Relaxed structures from a DFT study of the Σ21 (111) twist grain boundary in fcc Ag

They can include metastable forms and reference structures, such as a clean host or a free molecule. Learned potentials proposed many of the starting structures, and made any amorphous part.

One form of the boundary (Ag84), relaxed in r2SCAN:
84
Lattice="6.6509 3.8399 0.0004 -6.6509 3.8399 -0.0002 0.0143 0.0083 28.7357" pbc="T T T"
Ag 2.534 1.65 1.187
Ag -0.316 2.196 1.176
Ag -3.172 2.747 1.183
Ag 4.437 3.836 1.185
Ag 1.59 4.389 1.19
Ag -1.269 4.932 1.188
Ag 0.63 7.13 1.188
Ag 0.947 1.094 3.548
Ag -1.906 1.651 3.532
Ag 0.02 3.841 3.549
Ag 2.861 3.295 3.573
Ag -2.858 4.398 3.565
Ag 1.892 6.042 3.563
Ag -0.954 6.561 3.564
Ag -0.687 0.526 5.872
Ag 1.285 2.682 5.926
Ag -1.531 3.317 5.871
Ag -4.435 3.841 5.948
Ag 3.149 5 5.924
Ag 0.334 5.465 5.979
Ag -2.546 6.056 5.985
Ag 0.754 3.617 8.443
Ag 3.694 4.073 8.442
Ag -3.964 5.238 8.382
Ag -1.101 5.766 8.42
Ag 1.759 6.288 8.389
Ag -0.104 0.862 8.496
Ag -2.1 2.989 8.497
Ag -0.469 2.481 10.836
Ag 2.375 3.014 10.795
Ag 5.238 3.572 10.82
Ag -5.197 4.111 10.803
Ag -2.371 4.679 10.803
Ag 0.48 5.227 10.805
Ag 3.323 5.748 10.819
Ag -1.736 1.376 13.192
Ag 1.119 1.92 13.183
Ag 3.963 2.475 13.18
Ag -3.629 3.569 13.18
Ag -0.785 4.125 13.185
Ag 2.062 4.662 13.178
Ag 0.169 6.864 13.18
Ag 1.751 6.313 15.544
Ag -0.153 0.825 15.556
Ag -2.047 3.027 15.558
Ag 0.801 3.564 15.551
Ag 3.645 4.119 15.556
Ag -3.948 5.214 15.555
Ag -1.103 5.769 15.553
Ag -3.307 1.941 17.916
Ag -0.464 2.462 17.931
Ag 2.387 3.01 17.933
Ag 5.212 3.578 17.932
Ag -5.222 4.117 17.916
Ag -2.359 4.674 17.941
Ag 0.485 5.208 17.9
Ag 2.115 4.7 20.239
Ag 0.12 6.827 20.24
Ag -1.744 1.401 20.347
Ag 1.116 1.923 20.316
Ag -3.678 3.616 20.294
Ag -0.738 4.072 20.292
Ag 3.98 2.451 20.353
Ag 2.562 1.633 22.75
Ag -0.318 2.224 22.756
Ag -3.134 2.689 22.811
Ag 4.451 3.848 22.788
Ag -1.269 5.007 22.81
Ag 1.546 4.371 22.865
Ag 0.702 7.163 22.864
Ag 0.97 1.128 25.171
Ag -1.877 1.647 25.173
Ag 2.874 3.291 25.171
Ag -0.004 3.848 25.187
Ag -2.845 4.394 25.163
Ag 1.922 6.038 25.204
Ag -0.931 6.595 25.188
Ag -0.615 0.558 27.547
Ag 1.284 2.757 27.548
Ag -1.575 3.299 27.546
Ag -2.518 6.039 27.548
Ag -4.421 3.853 27.551
Ag 3.187 4.942 27.552
Ag 0.331 5.493 27.56

The cleaved cell (Ag6), relaxed in r2SCAN with forces of up to 0.11 eV/Å left:
6
Lattice="2.8504 -0.5486 0 -0.9501 2.7428 0 0 0 27.2203" pbc="T T F"
Ag 0.32 1.648 7.7
Ag 1.587 0.551 10.045
Ag 0.003 0.002 12.424
Ag 0.32 1.648 14.796
Ag 1.587 0.551 17.176
Ag 0.003 0.002 19.52
